Relaxed structures: amorphous SiO2/HfO2 with an oxide layer of 75% Zr and 25% Li

Each slab has the added oxide between SiO2 below and HfO2 above. Learned potentials melted, quenched and relaxed it. DFT then relaxed only its middle, for up to 12 steps.

A slab (Hf24Li2O109Si24Zr6), relaxed in r2SCAN:
165
Lattice="10.5 0 0 0 10.5 0 0 0 29" pbc="T T F"
O 4.05 3.231 5.369
O 6.595 4.036 5.442
O 1.349 4.02 5.622
O 7.47 6.649 5.632
O 6.12 1.372 5.779
O 5.039 7.69 5.787
O 3.249 5.728 5.852
Si 5.555 2.891 5.954
O 9.084 4.483 6.04
O 6.96 9.418 5.989
Si 2.902 4.169 6.102
Si 7.578 5.099 6.206
Si 6.583 7.89 6.269
O 8.576 0.774 6.46
Si 0.034 3.964 6.606
Si 3.808 7.034 6.616
Si 7.029 0.372 6.715
O 2.605 8.134 6.726
O 0.008 2.388 6.994
O 0.534 10.145 6.958
Si 9.966 0.881 7.271
O 5.448 2.96 7.56
Si 1.488 8.949 7.612
O 2.979 3.756 7.693
O 6.995 5.216 7.742
O 0.316 5.029 7.798
O 6.71 7.757 7.893
O 4.504 6.445 7.99
O 0.514 7.755 8.168
O 6.599 0.377 8.339
Si 4.164 3.02 8.517
Si 6.077 6.374 8.46
O 2.411 9.719 8.697
O 9.461 0.794 8.8
Si 0.559 6.25 8.809
O 3.743 1.508 8.926
Si 7.886 0.419 9.401
O 2.091 5.99 9.438
Si 2.62 0.558 9.633
O 4.263 4.138 9.721
O 1.293 1.457 9.95
O 6.48 6.122 9.988
O 10.051 6.093 10.051
O 7.589 9.517 10.213
Si 3.294 5.335 10.356
O 7.612 1.536 10.55
O 10.474 3.552 10.818
O 4.247 6.542 10.982
O 3.069 0.042 11.064
Si 0.605 2.106 11.286
Si 10.091 5.038 11.272
Si 5.821 6.475 11.413
O 2.674 4.659 11.664
Si 6.811 9.378 11.666
O 9.836 1.249 11.854
Si 8.238 1.245 12.029
O 6.562 7.816 11.95
O 5.345 10.004 11.953
O 8.725 5.337 12.122
Si 3.792 10.111 12.422
O 1.617 2.181 12.519
O 6.029 5.434 12.639
O 0.475 5.519 12.6
O 7.819 10.263 12.608
O 7.595 2.333 13.021
O 3.008 8.786 12.971
Si 9.49 5.948 13.477
Zr 2.393 4.893 13.591
O 3.635 0.639 13.676
O 10.283 7.389 13.994
Si 6.627 5.558 14.14
O 4.005 3.933 14.197
O 7.966 6.519 14.206
Hf 1.95 1.562 14.412
Zr 1.659 8.437 14.398
O 0.742 10.401 14.352
Si 7.414 2.482 14.621
O 1.369 3.54 14.707
O 2.687 6.619 14.692
O 6.917 4.066 14.813
O 9.619 4.949 14.758
O 5.546 6.183 15.145
O 6.162 1.75 15.348
O 8.844 1.994 15.254
Li 4.566 0.167 15.409
O 8.383 9.018 15.637
Hf 9.684 0.052 15.839
Zr 4.719 3.181 15.813
Zr 9.445 7.195 15.932
O 3.268 1.863 16.021
O 2.896 8.954 15.952
O 5.584 9.089 15.975
Zr 10.341 3.695 16.147
Hf 4.411 7.478 16.091
O 0.358 8.707 16.318
O 0.606 1.565 16.355
O 0.288 5.875 16.75
Zr 7.02 8.982 17.367
O 8.896 3.852 17.526
O 4.35 4.145 17.514
O 8.585 0.097 17.603
O 1.483 3.719 17.586
O 3.107 7.033 17.721
O 8.346 7.276 17.702
O 5.638 7.302 17.8
Hf 2.01 8.962 17.909
O 3.217 0.193 17.974
Hf 1.786 1.734 18.105
Hf 1.593 5.607 18.279
Li 6.936 5.831 18.432
O 0.731 10.383 18.535
O 0.79 7.584 18.832
O 6 9.716 18.921
O 5.542 2.043 19.21
O 0.156 2.139 19.274
Hf 9.42 0.389 19.41
Hf 9.307 3.679 19.431
Hf 4.394 6.997 19.429
Hf 4.535 0.363 19.468
Hf 4.566 3.711 19.457
Hf 9.467 7.084 19.482
O 0.17 5.253 19.578
O 5.581 5.412 19.701
O 3.003 2.117 19.814
O 3.017 5.462 19.844
O 3.253 8.837 19.785
O 8.219 5.484 19.903
O 8.658 8.956 19.89
O 8.246 1.965 19.958
O 4.231 0.217 21.567
O 9.48 0.218 21.561
O 4.229 3.713 21.568
O 9.478 3.715 21.563
O 4.226 7.211 21.561
O 9.476 7.213 21.556
O 1.701 0.216 21.761
O 6.948 0.213 21.758
O 1.698 3.714 21.762
O 6.947 3.712 21.76
O 1.695 7.214 21.751
O 6.946 7.213 21.75
Hf 8.064 1.963 22.045
Hf 2.812 5.466 22.046
Hf 8.062 5.464 22.039
Hf 2.812 8.963 22.043
Hf 8.062 8.963 22.038
Hf 2.815 1.966 22.052
Hf 0.226 0.213 23.148
Hf 0.223 7.213 23.143
Hf 5.475 7.211 23.146
Hf 5.477 0.211 23.152
Hf 0.223 3.714 23.151
Hf 5.476 3.712 23.153
O 4.178 1.966 23.532
O 9.427 1.966 23.523
O 4.176 5.467 23.523
O 9.425 5.469 23.519
O 4.178 8.962 23.518
O 9.427 8.965 23.513
O 1.369 1.964 23.575
O 6.621 1.96 23.572
O 1.368 5.467 23.569
O 6.62 5.464 23.567
O 1.37 8.961 23.568
O 6.622 8.959 23.568

A slab (Hf24Li2O109Si24Zr6), relaxed in r2SCAN:
165
Lattice="10.5 0 0 0 10.5 0 0 0 29" pbc="T T F"
O 5.556 5.339 5.468
O 2.915 6.08 5.495
O 3.831 10.454 5.508
O 4.749 7.971 5.589
O 6.627 9.704 5.612
O 1.243 9.675 5.742
O 7.293 3.114 6.02
Si 4.431 6.442 5.974
O 9.223 9.119 6.01
Si 5.069 9.499 6.047
O 1.045 4.351 6.129
O 0.517 7.113 6.127
Si 2.395 0.167 6.306
O 1.891 1.73 6.361
O 9.864 2.401 6.432
Si 1.555 5.878 6.385
Si 6.113 4.17 6.467
Si 0.204 8.68 6.519
Si 7.862 9.688 6.688
Si 0.844 2.901 6.865
O 4.822 3.277 6.939
Si 8.362 2.306 6.998
O 8.015 0.734 7.177
O 4.457 6.346 7.588
O 5.171 9.845 7.646
O 6.718 4.893 7.806
O 2.683 10.059 7.793
O 7.599 8.615 7.903
O 1.917 5.953 7.966
O 0.293 8.938 8.126
Si 4.509 2.993 8.519
O 8.348 3.036 8.469
O 0.941 3.118 8.479
Si 4.021 10.445 8.628
O 3.85 1.557 8.718
Si 3.371 5.82 8.651
Si 7.117 3.914 9.049
O 3.652 4.265 9.068
O 5.871 2.97 9.412
Si 7.582 8.642 9.523
Si 10.451 8.469 9.638
O 8.96 7.824 9.799
O 3.68 6.814 9.884
Si 0.453 2.77 10.043
O 6.217 7.927 10.041
O 4.181 9.845 10.063
O 7.896 10.135 10.163
O 7.741 4.74 10.289
O 9.749 1.696 10.385
O 0.888 7.424 10.452
O 0.021 9.839 10.48
O 10.362 4.178 10.567
Si 4.958 7.209 10.792
Si 9.243 0.23 10.942
O 1.77 2.345 10.947
Si 9.03 4.742 11.289
Si 4.097 9.902 11.658
O 5.325 6.017 11.782
O 9.424 6.216 11.825
Si 0.342 7.001 11.939
O 4.267 8.301 11.95
O 2.65 0.039 12.074
O 5.28 0.295 12.278
Si 2.348 1.679 12.316
O 9.057 0.052 12.548
O 8.63 3.934 12.624
O 1.466 6.085 12.63
O 10.447 8.306 12.837
O 3.753 2.283 12.875
O 6.846 8.004 12.907
Si 5.081 1.458 13.436
O 1.237 1.583 13.474
O 6.346 2.476 13.536
Zr 5.237 7.04 13.585
Hf 8.451 8.524 13.825
Zr 0.699 10.017 13.946
Li 8.263 1.027 13.968
Zr 7.346 4.116 14.095
Si 1.789 5.758 14.195
O 1.456 4.229 14.54
O 3.3 6.378 14.487
O 6.103 5.579 14.692
O 4.962 0.731 14.841
O 2.25 9.315 14.797
O 8.554 6.889 14.903
O 9.995 0.976 15.038
O 7.617 9.924 15.112
O 0.98 6.714 15.207
O 5.39 8.133 15.264
O 10.011 9.036 15.287
Zr 0.718 2.582 15.457
O 8.351 3.51 15.601
O 2.379 1.958 16.145
Hf 2.74 7.786 16.092
Hf 5.875 10.092 16.304
Li 4.383 2.967 16.481
Zr 9.799 7.049 16.536
Hf 6.077 6.603 16.646
Zr 9.191 10.444 16.739
O 3.898 9.445 16.942
O 5.408 4.718 17.236
O 10.057 2.373 17.276
O 7.908 5.935 17.291
O 4.077 6.871 17.348
O 4.822 1.39 17.442
O 10.341 5.17 17.377
O 1.263 7.681 17.434
O 7.338 0.486 17.474
O 0.745 0.108 17.576
Hf 2.84 0.608 17.615
Hf 8.619 3.978 17.559
O 6.185 8.43 17.676
O 9.346 8.66 17.707
O 2.489 4.848 18.589
O 7.489 2.955 18.729
Hf 4.369 5.081 18.883
Hf 4.523 8.636 18.894
O 2.269 1.859 18.993
O 2.565 9.382 19.045
Hf 0.38 1.699 19.144
Hf 5.989 1.718 19.109
Hf 0.621 8.846 19.064
Hf 0.722 5.245 19.212
O 4.814 3.279 19.65
O 10.118 3.582 19.599
O 5.015 10.434 19.638
O 10.4 6.99 19.66
O 10.016 10.472 19.722
O 4.676 6.853 19.755
O 0.829 1.677 21.337
O 6.079 1.677 21.335
O 0.831 5.177 21.34
O 6.08 5.179 21.337
O 0.833 8.672 21.342
O 6.081 8.675 21.338
O 3.553 1.685 21.531
O 8.802 1.676 21.53
O 3.551 5.188 21.533
O 8.803 5.18 21.534
O 3.553 8.683 21.533
O 8.805 8.677 21.533
Hf 4.668 3.436 21.819
Hf 9.918 3.428 21.82
Hf 4.67 6.934 21.822
Hf 9.922 6.929 21.825
Hf 4.668 10.433 21.819
Hf 9.919 10.428 21.82
Hf 2.082 1.683 22.921
Hf 7.33 1.676 22.92
Hf 2.082 5.184 22.925
Hf 7.333 5.178 22.922
Hf 2.085 8.681 22.926
Hf 7.334 8.677 22.922
O 0.786 3.434 23.295
O 3.229 3.435 23.346
O 6.036 3.432 23.294
O 8.478 3.426 23.343
O 0.791 6.928 23.301
O 6.041 6.929 23.296
O 0.787 10.433 23.295
O 3.229 10.435 23.344
O 6.035 10.431 23.294
O 8.478 10.427 23.344
O 3.234 6.936 23.352
O 8.483 6.929 23.35

A slab (Hf24Li2O109Si24Zr6), relaxed in r2SCAN:
165
Lattice="10.5 0 0 0 10.5 0 0 0 29" pbc="T T F"
O 7.792 6.409 5.402
O 9.318 0.576 5.516
O 5.131 6.697 5.51
O 0.735 9.336 5.54
O 4.4 3.028 5.592
O 6.5 4.325 5.555
O 9.634 3.344 5.686
O 7.236 1.981 5.841
O 1.735 3.892 5.777
O 2.828 7.731 5.799
O 10.344 5.91 5.893
Si 6.416 5.857 5.977
Si 8.843 1.992 6.176
Si 5.953 2.95 6.157
O 9.013 8.357 6.156
Si 0.259 4.372 6.297
Si 9.833 9.723 6.252
Si 9.035 6.769 6.358
Si 2.049 9.017 6.397
Si 3.193 3.701 6.505
O 2.794 10.474 6.505
Si 3.943 6.858 6.613
O 3.531 5.275 6.987
O 3.059 2.506 7.628
O 6.294 5.914 7.606
O 9.304 1.963 7.745
O 5.747 2.725 7.746
O 4.352 7.884 7.849
Si 2.815 0.906 7.857
O 0.318 4.396 7.924
O 8.743 6.346 7.93
O 1.593 8.544 7.88
O 9.842 10.011 7.852
O 1.346 0.961 8.548
Si 10.226 0.905 8.579
O 3.918 0.04 8.743
Si 7.461 5.685 8.708
O 7.516 4.09 9.025
Si 6.62 2.681 9.112
Si 4.307 8.977 9.06
O 7.175 1.104 9.24
Si 0.43 5.068 9.436
O 1.122 6.543 9.415
Si 1.545 8.104 9.444
O 5.862 9.141 9.556
O 3.074 8.403 9.999
O 9.885 0.922 10.129
O 7.348 6.453 10.13
Si 6.925 10.23 10.153
O 1.375 4.109 10.35
O 9.539 5.142 10.304
O 0.446 8.934 10.329
O 5.722 2.774 10.476
O 8.318 9.502 10.615
Si 9.856 9.997 10.909
Si 8.323 5.748 11.241
O 6.217 0.287 11.499
Si 5.907 1.863 11.797
Si 1.334 3.918 11.967
O 7.39 4.772 12.114
O 0.384 2.613 12.281
O 9.052 6.666 12.391
O 10.242 10.433 12.429
O 2.796 3.709 12.606
O 0.767 5.272 12.678
O 4.639 1.643 12.759
O 7.096 2.245 12.811
Si 0.382 1.257 13.181
Si 9.988 5.836 13.485
O 1.896 1.01 13.69
O 4.404 9.436 13.776
Hf 7.324 3.894 13.891
Zr 3.24 2.388 14.04
O 9.242 4.549 14.131
Zr 5.73 0.252 14.237
O 7.627 10.172 14.321
O 10.031 1.504 14.534
O 5.323 4.042 14.477
Li 8.831 8.531 14.543
O 10.336 6.98 14.593
O 2.804 6.832 14.653
O 5.467 6.875 15.235
Hf 3.9 5.316 15.289
O 4.629 1.613 15.376
O 7.313 2.332 15.445
Zr 3.954 8.48 15.433
O 2.581 3.786 15.494
Zr 8.667 0.742 15.659
O 7.683 5.295 15.917
Hf 1.208 7.108 16.055
O 5.526 9.68 16.118
O 2.132 8.866 16.165
O 9.159 9.351 16.25
Si 6.396 6.19 16.387
Hf 5.654 2.891 16.666
O 5.334 5.008 16.851
O 2.847 5.899 17.041
O 0.33 5.428 17.09
Zr 9.035 4.337 17.275
O 6.927 7.241 17.506
O 0.213 2.996 17.583
Hf 1.979 4.059 17.625
O 4.218 7.926 17.631
O 3.764 3.028 17.706
O 8.964 1.021 17.784
O 0.251 7.848 17.763
O 5.708 1.209 17.864
O 7.355 3.279 17.859
Hf 5.467 9.48 18.143
Zr 9.291 9.369 18.218
Li 2.079 9.278 18.342
O 3.772 10.326 18.833
O 8.871 5.451 18.893
O 7.333 10.027 18.925
O 0.461 10.297 18.885
Hf 3.71 6.646 19.139
Hf 7.321 1.615 19.179
Hf 0.162 1.689 19.185
Hf 3.927 1.721 19.25
O 1.964 5.274 19.282
Hf 0.308 6.583 19.278
O 5.383 5.513 19.43
Hf 7.029 6.496 19.42
O 2.005 2.509 19.575
O 2.042 7.808 19.741
O 9.018 2.603 19.849
O 9.054 7.897 19.753
O 5.59 8.049 19.776
O 5.609 2.572 19.893
O 0.282 1.49 21.427
O 3.779 1.491 21.427
O 7.28 1.492 21.428
O 0.282 6.742 21.419
O 3.782 6.743 21.419
O 7.283 6.743 21.42
O 0.282 4.017 21.617
O 3.779 4.017 21.614
O 7.28 4.019 21.616
O 0.281 9.269 21.616
O 3.787 9.27 21.616
O 7.285 9.272 21.613
Hf 2.03 2.9 21.909
Hf 5.529 2.903 21.906
Hf 9.03 2.902 21.908
Hf 2.034 8.154 21.899
Hf 5.535 8.154 21.9
Hf 9.032 8.154 21.902
Hf 0.282 0.237 23.01
Hf 3.784 0.238 23.009
Hf 7.284 0.238 23.01
Hf 0.283 5.49 23.004
Hf 3.781 5.49 23.002
Hf 7.282 5.491 23.004
O 2.03 1.531 23.385
O 5.527 1.535 23.383
O 9.034 1.533 23.383
O 2.032 4.341 23.434
O 5.529 4.345 23.428
O 9.031 4.343 23.431
O 2.03 6.783 23.372
O 5.532 6.786 23.374
O 9.034 6.784 23.376
O 2.035 9.588 23.429
O 5.537 9.591 23.431
O 9.03 9.589 23.434

A slab (Hf24Li2O109Si24Zr6), relaxed in r2SCAN:
165
Lattice="10.5 0 0 0 10.5 0 0 0 29" pbc="T T F"
O 3.676 7.601 5.338
O 3.082 10.198 5.472
O 2.122 2.226 5.634
O 2.661 4.949 5.628
O 5.307 5.463 5.553
O 0.123 4.007 5.83
O 5.762 9.239 5.845
Si 3.829 6.07 5.935
Si 4.127 9.036 6.017
O 0.396 0.261 6.063
O 7.866 4.524 6.087
O 7.292 7.121 6.078
O 8.358 9.813 6.142
Si 1.979 0.696 6.21
O 8.884 2.026 6.188
Si 1.704 3.715 6.191
Si 6.698 5.622 6.434
Si 9.169 3.607 6.512
Si 7.172 8.71 6.511
Si 9.377 0.523 6.64
O 3.804 6.419 7.518
O 4.008 9.13 7.634
O 2.336 0.606 7.805
O 1.901 3.538 7.794
O 6.119 5.39 7.986
O 9.402 3.874 8.097
O 7.287 8.563 8.145
O 9.405 0.626 8.267
O 8.967 6.445 8.381
Si 3.455 10.267 8.629
Si 4.685 5.792 8.709
Si 9.754 5.168 9.002
O 0.86 5.498 9.054
Si 8.414 7.812 9.055
O 4.608 0.813 9.152
Si 2.031 4.344 9.198
O 3.634 4.688 9.356
O 9.404 9.004 9.516
Si 8.807 0.036 9.607
O 7.201 0.217 9.672
O 4.749 7.006 9.803
O 3.132 9.34 9.96
Si 5.816 0.852 10.263
O 1.447 3.547 10.504
O 9.418 4.623 10.486
O 7.917 7.345 10.553
O 6.122 2.417 10.666
Si 3.685 7.919 10.669
O 9.499 0.802 10.814
O 2.322 7.123 11.038
Si 0.145 4.029 11.418
O 5.412 0.101 11.616
Si 8.263 7.697 12.093
O 4.385 8.313 12.068
Si 6.471 2.673 12.236
Si 9.298 1.428 12.28
O 10.147 2.79 12.309
O 0.489 5.226 12.393
Li 3.203 10.073 12.378
O 7.05 4.178 12.47
O 7.734 1.707 12.628
O 7.708 9.136 12.635
Zr 1.268 7.003 12.701
O 9.754 7.769 12.749
O 7.296 6.698 12.928
O 5.153 2.514 13.141
O 9.896 0.36 13.317
Zr 5.675 9.38 13.264
O 2.048 8.91 13.522
Si 7.151 5.276 13.603
O 4.313 0.056 14.105
O 2.329 6.052 14.062
Zr 8.978 9.536 14.421
Li 3.329 7.598 14.493
O 5.856 5.238 14.637
O 5.225 7.825 14.598
O 8.4 5.11 14.687
Zr 4.653 1.845 14.939
O 7.071 10.265 14.852
Si 1.878 9.515 15.028
O 1.891 0.622 15.268
O 6.569 2.714 15.345
O 0.32 9.065 15.406
Si 5.21 6.53 15.515
O 0.654 3.372 15.629
O 3.424 3.189 15.729
Hf 2.098 4.822 15.671
O 8.729 7.658 15.721
Si 9.175 6.077 15.808
O 9.302 0.656 15.915
O 0.3 6.193 15.928
O 2.783 8.578 16.009
O 3.798 6.162 16.18
Hf 7.402 1.128 16.363
Zr 0.574 1.635 16.429
Zr 6.96 4.339 16.565
O 6.333 6.546 16.68
O 5.193 1.356 17.076
O 8.626 5.42 17.174
Hf 0.184 8.048 17.203
O 8.09 2.859 17.401
O 2.268 4.369 17.666
O 7.312 10.212 17.735
O 5.371 4.122 17.774
O 1.493 9.488 17.855
O 1.926 1.71 17.953
Hf 3.711 2.768 18.003
Hf 7.04 8.031 17.977
Hf 3.277 8.113 18.044
O 5.162 8.896 17.961
O 9.081 8.479 18.25
O 1.365 6.923 18.363
O 9.9 1.35 18.659
Hf 5.667 0.213 19.178
O 3.726 6.463 19.154
Hf 8.741 2.997 19.322
O 6.697 6.706 19.304
Hf 1.868 0.194 19.413
O 3.933 1.277 19.386
Hf 1.861 5.236 19.375
Hf 8.834 10.274 19.399
Hf 5.407 5.301 19.485
O 7.362 1.366 19.63
O 3.297 9.266 19.745
O 0.089 4.019 19.788
O 3.562 3.967 19.823
O 7.096 4.025 19.885
O 7.033 9.235 19.903
O 0.168 9.627 19.995
O 1.842 0.021 21.52
O 5.342 0.024 21.514
O 8.833 0.023 21.516
O 1.844 5.272 21.524
O 5.346 5.275 21.526
O 8.835 5.274 21.528
O 1.847 2.744 21.713
O 5.343 2.747 21.718
O 8.842 2.747 21.716
O 1.845 7.993 21.715
O 5.348 7.993 21.719
O 8.844 7.993 21.716
Hf 0.095 3.86 22.005
Hf 3.595 3.86 22.006
Hf 7.093 3.863 22.009
Hf 0.094 9.108 22.001
Hf 3.597 9.107 22
Hf 7.095 9.109 22
Hf 1.844 1.271 23.103
Hf 5.343 1.269 23.103
Hf 8.841 1.272 23.102
Hf 1.846 6.523 23.108
Hf 5.347 6.522 23.112
Hf 8.844 6.524 23.112
O 0.095 2.416 23.525
O 3.592 2.416 23.532
O 7.093 2.418 23.532
O 0.096 5.226 23.479
O 3.595 5.226 23.482
O 7.092 5.226 23.49
O 0.095 7.669 23.53
O 3.595 7.668 23.53
O 7.097 7.671 23.534
O 0.087 10.476 23.472
O 3.596 10.473 23.473
O 7.089 10.476 23.474

A slab (Hf24Li2O109Si24Zr6), relaxed in r2SCAN:
165
Lattice="10.5 0 0 0 10.5 0 0 0 29" pbc="T T F"
O 2.317 4.683 5.245
O 4.77 3.497 5.438
O 10.159 4.002 5.407
O 4.715 6.122 5.516
O 7.372 3.883 5.797
Si 3.841 4.795 5.838
O 1.594 2.268 6.019
Si 1.159 3.825 6.034
O 6.919 7.622 6.049
O 6.469 1.469 6.271
Si 6.066 3.047 6.322
O 2.811 0.039 6.391
Si 8.874 3.632 6.359
O 8.157 9.908 6.392
Si 5.41 7.195 6.526
O 4.389 8.449 6.594
O 8.982 2.022 6.652
O 9.612 7.793 6.806
Si 7.846 0.887 6.948
Si 8.081 8.376 6.933
Si 2.26 1.358 7.168
Si 3.17 9.232 7.285
O 3.602 4.779 7.437
O 1.856 8.238 7.451
O 1.033 4.197 7.62
O 8.996 4.578 7.682
O 5.712 3.369 7.893
Si 0.318 7.854 7.927
O 3.384 2.216 7.98
O 5.585 6.609 8.041
O 1.217 0.791 8.27
Si 4.162 3.597 8.379
O 7.768 0.681 8.534
Si 10.361 4.846 8.534
O 7.567 8.204 8.493
O 0.245 6.421 8.7
O 3.718 9.927 8.661
O 10.392 9.069 8.903
Si 6.739 6.938 9.141
O 7.701 5.687 9.442
Si 0.4 0.072 9.456
O 3.901 3.971 9.9
O 6.021 10.069 9.934
O 9.738 0.98 10.047
Li 8.967 2.567 10.023
O 9.877 4.346 10.023
Si 7.497 0.259 10.086
Si 4.444 9.959 10.096
O 6.153 7.153 10.637
O 1.452 0.013 10.711
Si 8.598 5.219 10.713
O 7.258 1.734 10.805
O 3.95 0.666 11.023
O 4.116 8.632 10.989
O 8.292 9.701 11.041
Si 3.713 3.584 11.467
O 7.75 4.112 11.545
O 9.142 6.499 11.487
Si 2.472 0.856 11.678
O 2.508 2.507 11.697
Si 5.305 7.904 11.791
Li 9.742 0.377 11.91
Si 6.794 2.818 11.934
O 5.216 3.174 11.932
O 3.248 4.93 12.241
Zr 8.561 8.194 12.404
O 6.405 8.707 12.672
O 4.641 7.039 13.004
O 2.166 0.226 13.114
O 7.175 2.281 13.382
O 9.959 9.103 13.353
O 10.027 1.354 13.542
Si 3.568 5.888 13.498
O 7.796 6.859 13.896
O 2.218 6.62 14.033
Zr 0.736 0.004 14.496
O 4.375 5.132 14.648
Zr 8.632 2.151 14.715
Zr 6.21 8.231 14.789
O 9.021 4.022 14.921
O 6.936 9.996 14.995
O 4.931 1.985 15.402
Hf 8.498 5.882 15.433
Si 1.442 6.983 15.418
O 10.44 6.384 15.47
O 1.941 1.055 15.687
O 4.673 9.043 15.714
O 1.361 8.591 15.828
O 9.79 0.853 16.038
Zr 4.815 3.773 16.036
Hf 5.527 0.288 16.229
O 6.833 4.772 16.331
O 7.403 7.541 16.35
O 7.422 1.433 16.59
O 2.878 3.622 16.695
O 2.397 6.477 16.686
Si 8.698 0.643 17.213
Hf 2.047 1.562 17.508
O 8.8 9.585 17.692
O 3.82 0.532 17.865
O 0.506 3.171 17.864
Hf 1.816 8.294 17.927
Zr 1.863 4.77 18.025
O 6.159 9.902 18.049
O 5.308 3.511 18.076
O 1.081 10.202 18.154
Hf 6.896 4.852 18.337
O 0.636 6.681 18.253
O 5.782 6.681 18.264
Hf 7.357 8.18 18.327
O 8.397 6.333 18.503
O 9.108 1.262 18.679
O 3.496 8.385 19.044
O 2.681 2.816 19.084
O 8.29 3.76 19.119
O 3.313 5.306 19.314
Hf 4.771 10.141 19.419
Hf 10.003 3.017 19.578
Hf 10.073 10.099 19.565
Hf 4.39 3.265 19.828
Hf 9.908 6.742 19.787
Hf 4.597 6.763 19.797
O 8.773 8.462 19.872
O 0.791 8.403 20.03
O 5.295 1.451 20.142
O 0.423 4.861 20.066
O 5.912 8.442 20.132
O 0.508 1.328 20.223
O 5.771 4.943 20.188
O 2.431 10.166 21.748
O 2.429 3.168 21.753
O 7.68 3.165 21.756
O 2.424 6.675 21.75
O 7.676 6.664 21.755
O 7.682 10.159 21.756
O 5.156 3.166 21.95
O 10.403 3.168 21.944
O 5.151 6.666 21.947
O 10.4 6.669 21.944
O 5.156 10.166 21.949
O 10.405 10.167 21.943
Hf 1.021 1.417 22.234
Hf 6.271 1.415 22.242
Hf 1.018 4.92 22.235
Hf 6.268 4.918 22.241
Hf 1.02 8.418 22.232
Hf 6.269 8.416 22.24
Hf 3.684 3.165 23.337
Hf 8.936 3.165 23.337
Hf 3.681 6.668 23.335
Hf 8.934 6.666 23.337
Hf 3.684 10.165 23.334
Hf 8.939 10.163 23.336
O 2.392 1.419 23.705
O 7.645 1.418 23.711
O 2.389 4.922 23.706
O 7.642 4.918 23.71
O 2.391 8.422 23.706
O 7.642 8.415 23.713
O 4.833 1.415 23.762
O 10.085 1.415 23.757
O 4.829 4.917 23.763
O 10.083 4.917 23.759
O 4.832 8.414 23.762
O 10.085 8.417 23.759
